Relaxed point defects in Mg2HfTiO6 (R-3)

Each is one defect in a periodic cell, named by the atoms that it adds and removes. Nearby atoms may have rearranged, and its site needn't be the most stable one. Unless it was free, the lattice is the bulk crystal's, which may come from another functional.

One O vacancy (Hf8Mg16O47Ti8, net moment 2 μB), relaxed in r2SCAN+U:
79
Lattice="10.3688 0 0 -5.1844 8.9797 0 5.1844 -2.9932 9.3289" pbc="T T T"
Ti 5.117 5.87 0.214
Ti 2.593 1.51 0.307
Ti 7.765 1.478 0.3
Ti -0.004 5.997 0.317
O 3.221 -0.112 1.114
O 8.491 -0.06 1.111
O 6.076 1.609 1.094
O 0.872 1.689 1.113
O 3.581 2.869 1.12
O 8.787 2.869 1.103
O 5.914 4.265 1.098
O 0.695 4.425 1.107
O -1.715 6.169 1.11
O 3.437 6.186 1.097
O 0.988 7.377 1.108
Mg 5.191 -0.006 1.996
Mg 2.59 4.503 1.993
Mg 7.759 4.477 1.968
Mg 10.282 0.169 2.08
Mg 0.004 3.046 2.588
Mg 5.193 2.989 2.582
Mg -2.497 7.489 2.637
Mg 2.593 7.482 2.57
O 6.985 5.862 3.444
O 1.547 -0.003 3.468
O 6.747 0.001 3.505
O 4.41 1.341 3.495
O 9.608 1.397 3.537
O 1.817 3.155 3.504
O 7.003 3.151 3.504
O -1.046 4.517 3.49
O 4.15 4.493 3.493
O 1.833 5.84 3.504
O -0.738 7.643 3.506
O 4.433 7.668 3.461
Hf 2.593 1.498 4.307
Hf 7.769 1.505 4.324
Hf 0.024 5.984 4.329
Hf 5.182 6.001 4.296
Hf 5.189 0.001 5.029
Hf 10.371 0.01 5.046
Hf 2.609 4.489 5.019
Hf 7.781 4.501 5.003
O 5.967 -1.646 5.848
O 11.152 -1.645 5.829
O 8.55 0.144 5.835
O 3.361 0.151 5.823
O 6.229 1.503 5.841
O 11.416 1.509 5.841
O 3.377 2.839 5.841
O 8.546 2.858 5.835
O 0.786 4.643 5.837
O 5.962 4.656 5.814
O 3.638 5.999 5.832
O 8.816 6.005 5.818
Mg 5.201 3.002 6.75
Mg 10.358 3.01 6.738
Mg 7.781 -1.502 6.764
Mg 12.966 -1.495 6.75
Mg 2.592 1.501 7.345
Mg 7.763 1.485 7.34
Mg -0.013 5.998 7.343
Mg 5.204 6 7.338
O 4.175 -1.377 8.223
O 6.885 -0.188 8.243
O 12.074 -0.194 8.215
O 9.651 1.506 8.172
O 4.482 1.563 8.235
O 6.781 3.091 8.23
O 4.363 4.298 8.222
O 9.456 4.349 8.202
O 1.85 6.047 8.248
O 7.089 6.06 8.232
O 9.336 -1.431 8.267
O 1.565 3.112 8.286
Ti 5.17 0 9.033
Ti 10.397 0.004 9.049
Ti 2.648 4.512 8.974
Ti 7.791 4.472 9.017
